Relaxed structures: Fm-3m LiCl(100) on C2/c SrSiO3(11-1)

6 cells of LiCl(100) on 1 of SrSiO3(11-1), with [011] along [1-10]; the film is strained by +1.5% and −1.2% in the plane and +0.1% along its normal. The learned potential PET-MAD placed the film on the substrate, for up to three pairs of terminations. DFT then relaxed up to 6 Å on each side of the interface, with the rest of the substrate held and the rest of the film rigid, and the same atoms of each slab alone.

The interface (48 Cl, 48 Li, 72 O, 24 Si and 24 Sr atoms), relaxed in r2SCAN+rVV10:
216
Lattice="7.1017 0 0 -0.0818 10.9422 0 0 0 57.6" pbc="T T F"
O 2.866 5.192 7.127
O 3.139 7.919 8.029
Si 3.394 6.341 8.056
O 5.063 6.262 8.295
Sr 1.751 3.675 8.603
Sr 5.389 8.805 8.655
O 0.516 9.973 8.893
O 6.81 4.489 9.263
Si 6.014 5.825 9.559
O 2.726 5.9 9.578
O 0.778 1.711 9.792
Si 0.359 0.181 9.946
O 6.703 7.186 10.06
O 5.786 0.215 10.18
Sr 1.844 8.245 10.245
Sr 5.508 2.799 10.578
O 5.002 5.372 10.815
O 4.089 9.213 10.836
O 3.049 3.68 10.895
Si 3.348 5.262 10.962
Si 4.751 10.546 11.414
O 0.933 10.626 11.409
O 4.061 0.874 11.976
O 2.963 6.241 12.145
Sr 1.945 1.974 12.328
Sr 5.394 7.397 12.456
O 5.778 10.067 12.633
O 6.55 2.956 12.68
Si 0.339 10.011 12.847
O 0.718 8.472 12.918
O 6.49 5.61 13.706
Si 6.874 4.065 13.777
O 0.755 0.148 13.982
O 1.429 4.017 13.997
Sr 1.819 6.657 14.203
Sr 5.349 1.146 14.302
O 4.256 7.715 14.592
O 3.203 2.249 14.713
Si 2.445 3.549 15.239
O 6.235 3.499 15.213
O 4.216 10.338 15.646
Si 3.869 8.786 15.704
O 3.139 4.88 15.779
O 2.214 8.689 15.897
Sr 1.861 0.386 16.175
Sr 5.371 5.857 16.175
O 1.425 3.025 16.453
Si 6.872 2.928 16.646
O 0.5 6.833 16.571
O 6.525 1.375 16.705
Si 1.194 8.165 17.111
O 4.506 8.214 17.138
O 0.436 9.464 17.637
O 6.485 3.998 17.758
Sr 5.392 10.568 18.049
Sr 1.82 5.056 18.147
O 2.966 0.623 18.368
O 2.211 7.697 18.353
O 4.251 6.104 18.644
Si 3.867 7.649 18.573
O 2.921 3.267 19.403
Si 3.306 1.722 19.474
O 4.962 1.674 19.695
O 4.207 8.748 19.679
Sr 5.352 4.315 19.901
Sr 1.699 9.745 19.999
O 0.688 5.372 20.29
O 6.655 10.849 20.411
O 2.666 1.157 20.91
Si 5.978 1.206 20.936
O 0.648 7.995 21.343
Si 0.301 6.443 21.402
O 6.672 2.537 21.477
O 5.747 6.346 21.595
Sr 1.802 3.514 21.873
Sr 5.312 8.985 21.873
O 4.958 0.682 22.15
Si 3.303 0.585 22.343
O 4.033 4.491 22.268
O 2.874 9.975 22.402
Si 4.727 5.822 22.809
O 0.937 5.872 22.835
O 3.969 7.122 23.334
O 2.916 1.656 23.456
Sr 1.823 8.225 23.746
Sr 5.353 2.713 23.845
O 5.744 5.354 24.051
O 6.417 9.223 24.066
O 0.682 3.761 24.342
Si 0.298 5.306 24.271
O 6.444 0.902 25.134
Si 6.751 10.303 25.196
O 0.626 6.413 25.376
O 1.31 10.254 25.425
Sr 1.778 1.971 25.589
Sr 5.219 7.394 25.72
O 4.199 3.152 25.879
O 3.1 8.496 26.099
O 6.142 9.689 26.626
Si 2.331 9.776 26.653
Si 3.812 4.117 27.074
O 3.08 0.165 27.237
O 2.158 4.003 27.223
O 4.117 5.694 27.174
Sr 1.647 6.585 27.498
Sr 5.346 1.122 27.705
O 0.464 2.151 27.948
O 1.36 9.18 27.878
Si 6.789 9.203 28.095
O 6.388 7.663 28.225
O 4.438 3.424 28.435
Si 1.139 3.51 28.458
O 0.348 4.841 28.806
O 6.513 10.365 29.129
Sr 1.773 0.466 29.479
Sr 5.446 5.781 29.485
O 2.123 3.039 29.692
Si 3.771 3.009 29.924
O 4.118 1.45 30.08
O 4.269 4.179 30.851
Li 4.638 0.872 31.787
Cl 2.402 9.868 32.021
Cl 6.085 6.433 32.38
Cl 2.497 6.333 32.545
Cl 6.326 2.552 32.616
Li 4.368 4.324 32.641
Cl 6.04 9.947 32.604
Li 1.031 4.253 32.708
Li 0.742 8.12 32.697
Li 4.279 8.163 32.749
Cl 2.595 2.406 32.818
Li 0.789 0.759 32.975
Li 6.119 2.581 35.102
Cl 4.385 4.464 35.145
Li 2.548 6.253 35.063
Cl 0.777 8.113 35.148
Li 6.035 9.94 35.124
Li 2.674 2.546 35.205
Cl 0.806 4.462 35.168
Li 6.139 6.251 35.163
Cl 4.298 8.095 35.158
Cl 0.849 0.716 35.29
Cl 4.396 0.751 35.264
Li 2.587 9.949 35.331
Li 0.839 0.781 37.738
Li 4.39 0.781 37.738
Cl 2.601 2.605 37.738
Cl 6.152 2.605 37.738
Li 0.812 4.428 37.738
Li 4.363 4.428 37.738
Cl 2.574 6.252 37.738
Cl 6.124 6.252 37.738
Li 0.784 8.076 37.738
Li 4.335 8.076 37.738
Cl 2.546 9.899 37.738
Cl 6.097 9.899 37.738
Cl 0.839 0.781 40.282
Cl 4.39 0.781 40.282
Li 2.601 2.605 40.282
Li 6.152 2.605 40.282
Cl 0.812 4.428 40.282
Cl 4.363 4.428 40.282
Li 2.574 6.252 40.282
Li 6.124 6.252 40.282
Cl 0.784 8.076 40.282
Cl 4.335 8.076 40.282
Li 2.546 9.899 40.282
Li 6.097 9.899 40.282
Li 0.839 0.781 42.826
Li 4.39 0.781 42.826
Cl 2.601 2.605 42.826
Cl 6.152 2.605 42.826
Li 0.812 4.428 42.826
Li 4.363 4.428 42.826
Cl 2.574 6.252 42.826
Cl 6.124 6.252 42.826
Li 0.784 8.076 42.826
Li 4.335 8.076 42.826
Cl 2.546 9.899 42.826
Cl 6.097 9.899 42.826
Cl 0.839 0.781 45.37
Cl 4.39 0.781 45.37
Li 2.601 2.605 45.37
Li 6.152 2.605 45.37
Cl 0.812 4.428 45.37
Cl 4.363 4.428 45.37
Li 2.574 6.252 45.37
Li 6.124 6.252 45.37
Cl 0.784 8.076 45.37
Cl 4.335 8.076 45.37
Li 2.546 9.899 45.37
Li 6.097 9.899 45.37
Cl 2.601 2.602 47.886
Cl 6.152 2.602 47.886
Cl 2.574 6.249 47.886
Cl 6.125 6.249 47.886
Cl 2.546 9.897 47.886
Cl 6.097 9.897 47.886
Li 0.848 0.786 47.952
Li 4.399 0.786 47.952
Li 0.821 4.434 47.952
Li 4.371 4.434 47.952
Li 0.793 8.081 47.952
Li 4.344 8.081 47.952
Li 2.603 2.608 50.315
Li 6.154 2.608 50.315
Li 2.576 6.255 50.315
Li 6.127 6.255 50.315
Li 2.549 9.902 50.315
Li 6.1 9.902 50.315
Cl 0.842 0.778 50.49
Cl 4.393 0.778 50.49
Cl 0.815 4.426 50.49
Cl 4.365 4.426 50.49
Cl 0.787 8.073 50.49
Cl 4.338 8.073 50.49

The strained slab of Fm-3m LiCl(100) alone (48 Cl and 48 Li atoms), relaxed in r2SCAN+rVV10:
96
Lattice="7.1017 0 0 -0.0818 10.9422 0 0 0 32" pbc="T T F"
Cl 2.606 2.606 7.068
Cl 6.163 2.601 7.068
Cl 6.126 6.249 7.067
Cl 2.58 6.252 7.067
Cl 2.554 9.901 7.067
Cl 6.106 9.894 7.066
Li 0.837 0.775 7.251
Li 4.384 0.801 7.252
Li 0.812 4.433 7.252
Li 4.356 4.445 7.254
Li 0.783 8.081 7.253
Li 4.337 8.086 7.252
Li 2.603 2.611 9.589
Li 6.153 2.611 9.583
Li 2.578 6.259 9.594
Li 6.133 6.257 9.591
Li 2.549 9.905 9.592
Li 6.096 9.908 9.588
Cl 0.846 0.781 9.666
Cl 4.397 0.778 9.667
Cl 0.819 4.428 9.667
Cl 4.37 4.428 9.668
Cl 0.79 8.077 9.667
Cl 4.343 8.074 9.667
Li 0.845 0.783 12.183
Li 4.395 0.783 12.183
Cl 2.606 2.606 12.183
Cl 6.157 2.606 12.183
Li 0.817 4.43 12.183
Li 4.368 4.43 12.183
Cl 2.579 6.254 12.183
Cl 6.13 6.254 12.183
Li 0.79 8.077 12.183
Li 4.341 8.077 12.183
Cl 2.552 9.901 12.183
Cl 6.103 9.901 12.183
Cl 0.845 0.783 14.727
Cl 4.395 0.783 14.727
Li 2.606 2.606 14.727
Li 6.157 2.606 14.727
Cl 0.817 4.43 14.727
Cl 4.368 4.43 14.727
Li 2.579 6.254 14.727
Li 6.13 6.254 14.727
Cl 0.79 8.077 14.727
Cl 4.341 8.077 14.727
Li 2.552 9.901 14.727
Li 6.103 9.901 14.727
Li 0.845 0.783 17.271
Li 4.395 0.783 17.271
Cl 2.606 2.606 17.271
Cl 6.157 2.606 17.271
Li 0.817 4.43 17.271
Li 4.368 4.43 17.271
Cl 2.579 6.254 17.271
Cl 6.13 6.254 17.271
Li 0.79 8.077 17.271
Li 4.341 8.077 17.271
Cl 2.552 9.901 17.271
Cl 6.103 9.901 17.271
Cl 0.845 0.783 19.814
Cl 4.395 0.783 19.814
Li 2.606 2.606 19.814
Li 6.157 2.606 19.814
Cl 0.817 4.43 19.814
Cl 4.368 4.43 19.814
Li 2.579 6.254 19.814
Li 6.13 6.254 19.814
Cl 0.79 8.077 19.814
Cl 4.341 8.077 19.814
Li 2.552 9.901 19.814
Li 6.103 9.901 19.814
Cl 2.607 2.603 22.331
Cl 6.157 2.603 22.331
Cl 2.579 6.251 22.331
Cl 6.13 6.251 22.331
Cl 2.552 9.898 22.331
Cl 6.103 9.898 22.331
Li 0.853 0.788 22.396
Li 4.404 0.788 22.396
Li 0.826 4.436 22.396
Li 4.377 4.436 22.396
Li 0.799 8.083 22.396
Li 4.35 8.083 22.396
Li 2.609 2.609 24.759
Li 6.16 2.609 24.759
Li 2.582 6.257 24.759
Li 6.132 6.257 24.759
Li 2.554 9.904 24.759
Li 6.105 9.904 24.759
Cl 0.848 0.78 24.934
Cl 4.398 0.78 24.934
Cl 0.82 4.427 24.934
Cl 4.371 4.427 24.934
Cl 0.793 8.075 24.934
Cl 4.344 8.075 24.934
